Relaxed crystal structures

BaV2H6 (P6/mmm), relaxed in r2SCAN:
{"group": "P6/mmm", "cell": {"a": 4.554, "c": 5.446}, "sites": [["Ba", "1a", 0, 0, 0], ["V", "2d", "1/3", "2/3", 0.5], ["H", "6i", 0.5, 0, 0.2798]]}

BaCoH7 (Imm2), relaxed in r2SCAN:
{"group": "Imm2", "cell": {"a": 4.84, "b": 5.108, "c": 7.652}, "sites": [["Ba", "2a", 0, 0, 0], ["Co", "2a", 0, 0, 0.4618], ["H", "2a", 0, 0, 0.6492], ["H", "4c", 0.2537, 0, 0.5723], ["H", "4c", 0.2191, 0, 0.3228], ["H", "4d", 0, 0.2953, 0.4512]]}

BaIrH7 (Imm2), relaxed in r2SCAN:
{"group": "Imm2", "cell": {"a": 5.021, "b": 5.339, "c": 8.028}, "sites": [["Ba", "2a", 0, 0, 0], ["Ir", "2a", 0, 0, 0.4762], ["H", "2a", 0, 0, 0.6752], ["H", "4c", 0.3005, 0, 0.5501], ["H", "4c", 0.2082, 0, 0.3189], ["H", "4d", 0, 0.3096, 0.4739]]}

BaFeH8 (Amm2), relaxed in r2SCAN:
{"group": "Amm2", "cell": {"a": 4.61, "b": 4.987, "c": 8.58}, "sites": [["Ba", "2a", 0, 0, 0], ["Fe", "2b", 0.5, 0, 0.3506], ["H", "4c", 0.2086, 0, 0.4245], ["H", "4e", 0.5, 0.2156, 0.4737], ["H", "8f", 0.3329, 0.1964, 0.2524]]}

BaCrH8 (I-4m2), relaxed in r2SCAN:
{"group": "I-4m2", "cell": {"a": 5.15, "c": 7.645}, "sites": [["Ba", "2a", 0, 0, 0], ["Cr", "2b", 0, 0, 0.5], ["H", "8i", 0.1787, 0, 0.3319], ["H", "8i", 0.2987, 0, 0.5674]]}

BaFeH8 (P-4), relaxed in r2SCAN:
{"group": "P-4", "cell": {"a": 4.527, "c": 4.475}, "sites": [["Ba", "1d", 0.5, 0.5, 0.5], ["Fe", "1a", 0, 0, 0], ["H", "4h", 0.3019, 0.1119, 0.0833], ["H", "4h", 0.1914, 0.0543, -0.2643]]}
